Relaxed structures from a DFT study of the gas-phase ligand exchange ScBr3 + Zn(C2H5)2 → Sc(C2H5)Br2 + Zn(C2H5)Br

They can include metastable forms and fragments. Learned potentials proposed many of the starting structures.

A free molecule (2 Br, 2 C, 5 H and 1 Sc atoms, singlet), relaxed in ωB97X-D3(BJ):
10
pbc="F F F"
Sc 1.236 -0.752 0.083
Br 2.072 -1.419 -2.123
Br 2.427 -0.394 2.196
C -0.856 -0.555 0.208
H -1.444 -1.105 -0.54
H -1.296 -0.673 1.209
C -0.621 0.903 -0.172
H -0.93 1.624 0.599
H 0.477 1.18 -0.325
H -1.064 1.192 -1.136

An intermediate (3 Br, 4 C, 10 H, 1 Sc and 1 Zn atoms, singlet), relaxed in ωB97X-D3(BJ):
19
pbc="F F F"
Sc 1.33 -0.3 1.886
Br -1.014 -0.973 2.386
Br 1.635 -1.786 -0.086
Br 2.889 0.142 3.72
Zn -0.52 -0.078 -0.12
C 0.69 1.49 0.734
H 0.532 1.828 1.787
H 0.043 2.178 0.169
C 2.153 1.688 0.311
H 2.538 2.684 0.579
H 2.878 0.983 0.78
H 2.267 1.53 -0.77
C -1.853 -0.459 -1.502
H -1.448 -0.168 -2.487
H -2.736 0.183 -1.337
C -2.265 -1.938 -1.513
H -1.403 -2.599 -1.7
H -2.698 -2.246 -0.547
H -3.018 -2.156 -2.291
